Relaxed crystal structures

CuNiGeO4 (Imma), relaxed in r2SCAN+U:
{"group": "Imma", "cell": {"a": 5.849, "b": 5.749, "c": 8.527}, "sites": [["Cu", "4e", 0, 0.25, 0.6442], ["Ni", "4c", 0.25, 0.25, 0.25], ["Ge", "4a", 0, 0, 0], ["O", "8h", 0, 0.0088, 0.2199], ["O", "8i", 0.2201, 0.25, 0.0074]]}
